Relaxed point defects in Co2Ni13 (P-1)

Each is one defect in a periodic cell, named by the atoms that it adds and removes. Nearby atoms may have rearranged, and its site needn't be the most stable one. Unless it was free, the lattice is the bulk crystal's, which may come from another functional.

One Ni vacancy (Co12Ni77, net moment 78.4 μB), relaxed in r2SCAN:
89
Lattice="-0.6943 -8.0121 6.1399 -8.5384 6.0268 0.0269 -7.7852 -4.0386 -6.1528" pbc="T T T"
Ni -9.888 -4.039 -4.936
Ni -11.337 -2.033 -4.907
Ni -12.77 -0.016 -4.912
Ni -14.226 1.983 -4.911
Co -12.044 -4.043 -3.667
Co -7.797 -4.045 -3.724
Ni -13.468 -2.028 -3.677
Ni -9.206 -2.025 -3.699
Ni -14.904 -0.019 -3.68
Ni -10.638 -0.007 -3.676
Co -12.083 1.983 -3.656
Co -8.485 -6.015 -2.48
Ni -9.917 -4.022 -2.461
Ni -5.673 -4.031 -2.467
Ni -7.099 -2.019 -2.456
Co -12.771 0.003 -2.461
Co -8.509 0.007 -2.471
Ni -14.187 -4.032 -2.443
Ni -15.614 -2.019 -2.438
Ni -11.351 -2.012 -2.448
Ni -9.95 2.006 -2.444
Ni -11.369 4.019 -2.432
Ni -9.201 -8.032 -1.239
Ni -10.628 -6.021 -1.233
Ni -6.368 -6.027 -1.237
Ni -16.323 -4.036 -1.19
Ni -12.058 -4.017 -1.214
Ni -7.8 -4.02 -1.226
Ni -13.481 -2.007 -1.218
Ni -9.22 -2.002 -1.231
Ni -4.963 -2.006 -1.236
Ni -10.649 0.003 -1.215
Ni -6.389 -0.003 -1.221
Ni -12.08 2.011 -1.203
Ni -7.821 2.011 -1.204
Ni -9.238 4.039 -1.203
Ni -9.891 -10.068 -0.003
Ni -11.329 -8.029 -0.004
Ni -7.07 -8.038 -0.009
Ni -12.765 -6.029 0.008
Ni -8.499 -6.029 0
Ni -4.24 -6.025 -0.006
Ni -14.198 -4.029 0.02
Ni -9.929 -4.019 0.011
Ni -5.673 -4.023 0.003
Ni -11.345 -2.001 0.011
Ni -7.089 -2.005 0.003
Ni -2.82 -1.995 -0.006
Ni -8.519 0.005 0.014
Ni -4.253 0.005 0.007
Ni -9.948 2.014 0.024
Ni -5.689 2.005 0.018
Ni -7.127 4.044 0.017
Ni -7.78 -10.062 1.217
Ni -9.197 -8.035 1.218
Ni -4.937 -8.035 1.217
Ni -10.628 -6.021 1.236
Ni -6.369 -6.027 1.229
Ni -7.797 -4.022 1.245
Ni -3.537 -4.017 1.233
Ni -9.218 -2.003 1.24
Ni -4.96 -2.007 1.228
Ni -0.695 -1.988 1.204
Ni -6.39 -0.003 1.247
Ni -12.055 -4.018 1.25
Ni -10.65 0.003 1.251
Ni -7.816 2.008 1.253
Ni -5.649 -10.043 2.446
Ni -7.068 -8.03 2.458
Co -8.508 -6.03 2.485
Co -4.247 -6.027 2.475
Ni -9.919 -4.005 2.47
Ni -5.667 -4.012 2.462
Ni -1.404 -4.005 2.453
Ni -11.345 -1.993 2.481
Ni -7.101 -2.002 2.475
Ni -2.83 -1.992 2.457
Co -8.533 -0.009 2.494
Co -4.935 -8.007 3.67
Ni -6.38 -6.017 3.69
Ni -2.113 -6.005 3.694
Ni -7.812 -3.999 3.713
Ni -3.549 -3.996 3.691
Co -9.221 -1.979 3.738
Co -4.974 -1.981 3.681
Ni -2.792 -8.007 4.925
Ni -4.248 -6.008 4.926
Ni -5.681 -3.991 4.921
Ni -7.13 -1.985 4.95
